Relaxed structures: Pmmn TaNi3(100) on Fm-3m Cu(111)

1 cell of TaNi3(100) on 4 of Cu(111), with [001] along [1-21]; the film is strained by +0.1% and −2.7% in the plane and +1.1% along its normal. The learned potential PET-MAD placed the film on the substrate, for up to three pairs of terminations. DFT then relaxed up to 6 Å on each side of the interface, with the rest of the substrate held and the rest of the film rigid, and the same atoms of each slab alone.

The strained slab of Pmmn TaNi3(100) alone (18 Ni and 6 Ta atoms), relaxed in r2SCAN+rVV10:
24
Lattice="0 4.3716 0 -5.0479 0 0 0 0 24" pbc="T T F"
Ni -3.78 0.763 6.704
Ni -4.98 2.933 6.731
Ni -2.579 2.933 6.731
Ta -1.255 0.708 6.775
Ni -2.506 1.484 8.819
Ni -0.005 1.484 8.819
Ni -1.255 3.609 8.802
Ta -3.779 3.711 8.807
Ta -1.255 0.688 10.936
Ni -3.779 0.801 10.934
Ni -5.037 2.899 10.926
Ni -2.521 2.899 10.926
Ni -5.044 1.494 13.06
Ni -2.514 1.493 13.06
Ni -1.255 3.597 13.056
Ta -3.779 3.706 13.052
Ta -1.256 0.685 15.177
Ni -3.78 0.781 15.181
Ni -5.029 2.906 15.169
Ni -2.53 2.906 15.168
Ta -3.779 3.703 17.206
Ni -2.474 1.48 17.259
Ni -0.036 1.48 17.261
Ni -1.256 3.639 17.26
